Relaxed surfaces of Mg14AgAl (P4/mmm)

Miller indices refer to the conventional cell with roughly a = 6.4 Å, c = 8.5 Å. A slab's termination, or an adsorbate's site, needn't be the most stable one. Unless it was free, the lattice is the bulk crystal's, which may come from another functional.

A (101) slab (2 Ag, 2 Al and 28 Mg atoms), relaxed in RPBE with the first 16 atoms held:
32
Lattice="6.4891 0 0 0 10.7808 0 0 0 22.3018" pbc="T T F"
Mg 0 1.379 5.929
Mg 1.652 4.02 5.905
Mg 4.837 4.02 5.905
Mg 0 6.783 5.916
Mg 3.245 6.804 5.97
Mg 1.627 9.56 6.018
Mg 4.862 9.56 6.018
Al 3.245 1.395 6.123
Mg 1.615 2.137 8.552
Mg 4.874 2.137 8.552
Mg 0 4.922 8.611
Mg 3.245 4.922 8.611
Ag 0 10.312 8.611
Mg 3.245 10.312 8.611
Mg 1.615 7.707 8.67
Mg 4.874 7.707 8.67
Mg 1.623 0.275 11.166
Mg 4.866 0.275 11.166
Mg 0 3.048 11.224
Mg 3.245 3.036 11.231
Mg 0 8.448 11.223
Al 3.245 8.441 11.203
Mg 1.644 5.816 11.27
Mg 4.845 5.816 11.27
Ag 0 6.566 13.617
Mg 0 1.152 13.85
Mg 1.626 9.162 13.805
Mg 4.863 9.162 13.805
Mg 3.245 1.176 13.895
Mg 1.597 3.952 13.924
Mg 4.892 3.952 13.924
Mg 3.245 6.589 13.896

A (101) slab with H added as an adsorbate (2 Ag, 2 Al, 1 H and 28 Mg atoms), relaxed in RPBE with the first 16 atoms held:
33
Lattice="6.4891 0 0 0 10.7808 0 0 0 22.3018" pbc="T T F"
Mg 3.245 1.086 5.939
Mg 1.596 3.863 5.893
Mg 4.893 3.863 5.893
Mg 3.245 6.5 5.914
Mg 0 1.063 5.977
Mg 1.624 9.076 6.012
Mg 4.865 9.076 6.012
Ag 0 6.486 6.178
Mg 1.615 5.746 8.53
Mg 4.874 5.746 8.53
Mg 0 2.969 8.6
Mg 3.245 2.969 8.6
Mg 0 8.36 8.6
Al 3.245 8.36 8.6
Mg 1.615 0.193 8.67
Mg 4.874 0.193 8.67
Mg 1.622 7.644 11.194
Mg 4.867 7.644 11.194
Ag 0 10.233 11.183
Mg 3.245 10.251 11.239
Mg 1.599 2.08 11.301
Mg 4.89 2.08 11.301
Mg 0 4.864 11.283
Mg 3.245 4.858 11.258
Al 3.245 1.304 13.69
Mg 1.635 9.503 13.835
Mg 4.854 9.503 13.835
Mg 0 1.301 13.927
Mg 3.245 6.726 13.908
Mg 0 6.752 13.904
Mg 1.652 3.913 13.97
Mg 4.838 3.913 13.97
H 0 3.073 14.81

A (101) slab with H added as an adsorbate (2 Ag, 2 Al, 1 H and 28 Mg atoms), relaxed in RPBE with the first 16 atoms held:
33
Lattice="6.4891 0 0 0 10.7808 0 0 0 22.3018" pbc="T T F"
Mg 3.245 1.086 5.939
Mg 1.596 3.863 5.893
Mg 4.893 3.863 5.893
Mg 3.245 6.5 5.914
Mg 0 1.063 5.977
Mg 1.624 9.076 6.012
Mg 4.865 9.076 6.012
Ag 0 6.486 6.178
Mg 1.615 5.746 8.53
Mg 4.874 5.746 8.53
Mg 0 2.969 8.6
Mg 3.245 2.969 8.6
Mg 0 8.36 8.6
Al 3.245 8.36 8.6
Mg 1.615 0.193 8.67
Mg 4.874 0.193 8.67
Mg 0 4.855 11.237
Mg 1.608 7.648 11.225
Mg 4.881 7.648 11.225
Ag 0 10.232 11.169
Mg 1.605 2.067 11.283
Mg 4.884 2.067 11.283
Mg 3.245 4.86 11.27
Mg 3.245 10.253 11.273
Al 3.245 1.352 13.671
Mg 0 1.318 13.873
Mg 1.648 3.935 13.948
Mg 4.841 3.935 13.948
Mg 0 6.67 13.918
Mg 3.245 6.743 13.924
Mg 1.635 9.483 13.865
Mg 4.854 9.483 13.865
H 0 10.317 14.702

A (101) slab with H added as an adsorbate (2 Ag, 2 Al, 1 H and 28 Mg atoms), relaxed in RPBE with the first 16 atoms held:
33
Lattice="6.4891 0 0 0 10.7808 0 0 0 22.3018" pbc="T T F"
Mg 0 1.379 5.929
Mg 1.652 4.02 5.905
Mg 4.837 4.02 5.905
Mg 0 6.783 5.916
Mg 3.245 6.804 5.97
Mg 1.627 9.56 6.018
Mg 4.862 9.56 6.018
Al 3.245 1.395 6.123
Mg 1.615 2.137 8.552
Mg 4.874 2.137 8.552
Mg 0 4.922 8.611
Mg 3.245 4.922 8.611
Ag 0 10.312 8.611
Mg 3.245 10.312 8.611
Mg 1.615 7.707 8.67
Mg 4.874 7.707 8.67
Mg 1.613 0.279 11.22
Mg 4.876 0.279 11.22
Mg 0 8.436 11.233
Al 3.245 8.43 11.185
Mg 0 3.032 11.284
Mg 3.245 3.041 11.251
Mg 1.648 5.804 11.313
Mg 4.841 5.804 11.313
Ag 0 6.539 13.631
Mg 1.604 9.158 13.836
Mg 4.885 9.158 13.836
Mg 0 1.15 13.923
Mg 3.245 1.231 13.904
Mg 3.245 6.551 13.933
Mg 1.593 3.946 13.966
Mg 4.896 3.946 13.966
H 3.245 8.363 14.718

A (101) slab with OH added as an adsorbate (2 Ag, 2 Al, 1 H, 28 Mg and 1 O atoms), relaxed in RPBE with the first 16 atoms held:
34
Lattice="6.4891 0 0 0 10.7808 0 0 0 22.3018" pbc="T T F"
Mg 3.245 1.086 5.939
Mg 1.596 3.863 5.893
Mg 4.893 3.863 5.893
Mg 3.245 6.5 5.914
Mg 0 1.063 5.977
Mg 1.624 9.076 6.012
Mg 4.865 9.076 6.012
Ag 0 6.486 6.178
Mg 1.615 5.746 8.53
Mg 4.874 5.746 8.53
Mg 0 2.969 8.6
Mg 3.245 2.969 8.6
Mg 0 8.36 8.6
Al 3.245 8.36 8.6
Mg 1.615 0.193 8.67
Mg 4.874 0.193 8.67
Mg 0 4.891 11.24
Mg 1.615 7.697 11.226
Mg 4.874 7.697 11.226
Ag 0 10.278 11.247
Mg 1.603 2.118 11.274
Mg 4.886 2.118 11.274
Mg 3.245 4.9 11.284
Mg 3.245 10.306 11.285
Al 3.245 1.466 13.65
Mg 0 1.423 13.887
Mg 0 6.701 13.888
Mg 3.245 6.81 13.946
Mg 1.66 9.535 13.89
Mg 4.829 9.535 13.89
Mg 1.651 4.01 13.952
Mg 4.838 4.01 13.952
O 0 10.381 14.886
H 0 10.377 15.859

A (101) slab with OH added as an adsorbate (2 Ag, 2 Al, 1 H, 28 Mg and 1 O atoms), relaxed in RPBE with the first 16 atoms held:
34
Lattice="6.4891 0 0 0 10.7808 0 0 0 22.3018" pbc="T T F"
Mg 0 1.379 5.929
Mg 1.652 4.02 5.905
Mg 4.837 4.02 5.905
Mg 0 6.783 5.916
Mg 3.245 6.804 5.97
Mg 1.627 9.56 6.018
Mg 4.862 9.56 6.018
Al 3.245 1.395 6.123
Mg 1.615 2.137 8.552
Mg 4.874 2.137 8.552
Mg 0 4.922 8.611
Mg 3.245 4.922 8.611
Ag 0 10.312 8.611
Mg 3.245 10.312 8.611
Mg 1.615 7.707 8.67
Mg 4.874 7.707 8.67
Mg 1.61 0.267 11.215
Mg 4.878 0.268 11.215
Mg 3.244 3.043 11.235
Mg 0 8.426 11.25
Al 3.244 8.434 11.208
Mg -0.001 3.023 11.278
Mg 1.65 5.794 11.296
Mg 4.838 5.794 11.295
Ag 6.487 6.489 13.607
Mg 6.488 1.129 13.909
Mg 3.244 1.248 13.862
Mg 1.59 3.93 13.95
Mg 4.897 3.93 13.95
Mg 3.244 6.507 13.935
Mg 1.587 9.162 13.861
Mg 4.901 9.162 13.86
O 3.244 8.353 14.893
H 3.246 8.382 15.866

A (101) slab with OH added as an adsorbate (2 Ag, 2 Al, 1 H, 28 Mg and 1 O atoms), relaxed in RPBE with the first 16 atoms held:
34
Lattice="6.4891 0 0 0 10.7808 0 0 0 22.3018" pbc="T T F"
Mg 0 1.379 5.929
Mg 1.652 4.02 5.905
Mg 4.837 4.02 5.905
Mg 0 6.783 5.916
Mg 3.245 6.804 5.97
Mg 1.627 9.56 6.018
Mg 4.862 9.56 6.018
Al 3.245 1.395 6.123
Mg 1.615 2.137 8.552
Mg 4.874 2.137 8.552
Mg 0 4.922 8.611
Mg 3.245 4.922 8.611
Ag 0 10.312 8.611
Mg 3.245 10.312 8.611
Mg 1.615 7.707 8.67
Mg 4.874 7.707 8.67
Mg 1.604 0.259 11.183
Mg 4.885 0.259 11.183
Mg 0 8.422 11.216
Al 3.245 8.443 11.221
Mg 0 3.028 11.27
Mg 3.245 3.017 11.308
Mg 1.653 5.786 11.338
Mg 4.836 5.786 11.338
Ag 0 6.546 13.621
Mg 1.614 9.088 13.833
Mg 4.875 9.088 13.833
Mg 3.245 1.036 13.859
Mg 0 1.114 13.888
Mg 1.581 3.905 14.018
Mg 4.908 3.905 14.018
Mg 3.245 6.543 13.996
O 3.245 4.73 15.053
H 3.245 4.75 16.027
